Relaxed structures from a DFT study of these cases:
- solid Ti(C10H18P3)2 (C10H18P3 has SMILES CC(C)(C)c1p[p-]c(C(C)(C)C)p1); molecular crystal, 2 formula units per primitive cell, an ordered model of a disordered crystal
- gaseous Ti(C10H18P3)2 (C10H18P3 has SMILES CC(C)(C)c1p[p-]c(C(C)(C)C)p1); 2 formula units per primitive cell, an ordered model of a disordered crystal

They can include metastable forms, forms that only their symmetry keeps from distorting, and reference structures, such as a clean host or a free molecule. Many lattices were held, and may come from another functional.

The crystal (Ti(C10H18P3)2), relaxed in rev-vdW-DF2 with the lattice free:
{"group": "C222_1", "cell": {"a": 11.392, "b": 16.019, "c": 13.768}, "sites": [["C", "8c", 0.0359, 0.3021, 0.4127], ["C", "8c", 0.0409, 0.2434, 0.5801], ["C", "8c", 0.0417, 0.2732, 0.0018], ["C", "8c", 0.1174, 0.3451, 0.9625], ["C", "8c", 0.122, 0.2, 0.0301], ["C", "8c", 0.134, 0.0173, 0.8323], ["C", "8c", 0.1796, 0.4377, 0.6931], ["C", "8c", 0.181, 0.4031, 0.3119], ["C", "8c", 0.2321, 0.017, 0.6688], ["C", "8c", 0.2464, 0.4824, 0.2792], ["H", "8c", 0.0109, 0.2232, 0.8563], ["H", "8c", 0.0635, 0.3982, 0.9378], ["H", "8c", 0.0707, 0.1458, 0.0555], ["H", "8c", 0.0821, 0.0731, 0.8137], ["H", "8c", 0.0834, 0.0386, 0.1889], ["H", "8c", 0.0924, 0.4354, 0.7278], ["H", "8c", 0.0953, 0.1905, 0.5556], ["H", "8c", 0.1004, 0.2937, 0.6034], ["H", "8c", 0.1464, 0.0163, 0.9117], ["H", "8c", 0.1676, 0.4327, 0.6138], ["H", "8c", 0.1688, 0.323, 0.8998], ["H", "8c", 0.174, 0.1801, 0.9666], ["H", "8c", 0.1793, 0.3679, 0.018], ["H", "8c", 0.1795, 0.0712, 0.6455], ["H", "8c", 0.1833, 0.2184, 0.0882], ["H", "8c", 0.184, 0.0401, 0.3518], ["H", "8c", 0.1841, 0.482, 0.1286], ["H", "8c", 0.2299, 0.3827, 0.7174], ["P", "8c", 0.0794, 0.4082, 0.4072], ["P", "8c", 0.104, 0.2233, 0.3382], ["P", "8c", 0.2192, 0.3071, 0.2543], ["Ti", "4b", 0, 0.3347, 0.25]]}

A free molecule (20 C, 36 H, 6 P and 1 Ti atoms), relaxed in rev-vdW-DF2:
63
pbc="F F F"
H 4.24 2.203 -2.219
H 3.581 2.521 -0.597
H 3.403 0.902 -1.328
H 2.959 4.202 -3.083
H 1.18 4.272 -2.929
H 2.207 4.476 -1.485
H 1.047 1.984 -4.098
H 2.825 1.968 -4.194
H 1.962 0.603 -3.437
H -0.045 1.665 4.394
H 0.807 0.758 3.118
H 0.975 2.528 3.217
H -1.901 3.25 3.837
H -0.946 4.046 2.553
H -2.547 3.358 2.175
H -1.535 -0.263 2.51
H -2.22 0.736 3.825
H -2.895 0.835 2.178
H -2.932 -1.128 -3.458
H -3.361 0.032 -2.173
H -4.548 -1.186 -2.712
H -4.895 -1.906 -0.406
H -3.576 -2.523 0.617
H -3.673 -0.779 0.246
H -4.269 -3.608 -2.165
H -2.628 -3.615 -2.873
H -2.876 -4.172 -1.197
H 1.992 -2.549 3.409
H 0.693 -1.439 2.897
H 0.498 -3.196 2.688
H 3.291 -3.881 1.734
H 1.808 -4.437 0.905
H 3.085 -3.603 -0.018
H 2.535 -0.191 1.502
H 3.699 -1.407 2.106
H 3.527 -1.122 0.355
P -0.758 1.989 -2.083
P -1.947 1.761 -0.246
P -0.401 -1.463 -2.563
P 1.514 -1.565 -1.486
P 1.049 2.185 0.446
P -0.835 -2.281 0.41
C 3.401 1.982 -1.54
C 2.106 3.934 -2.439
C 1.965 1.697 -3.561
C 0.268 1.692 3.338
C -1.632 3.212 2.769
C -1.962 0.723 2.753
C -3.479 -1.009 -2.509
C -3.826 -1.789 -0.164
C -3.201 -3.437 -1.95
C 1.223 -2.369 2.64
C 2.559 -3.633 0.948
C 2.975 -1.183 1.306
C 2.078 2.408 -2.202
C -0.969 1.856 2.44
C -2.986 -1.996 -1.437
C 1.891 -2.275 1.258
C 0.86 2.112 -1.3
C -0.601 1.877 0.942
C -1.475 -1.833 -1.165
C 0.87 -2 0.136
Ti -0.158 0.072 -0.635
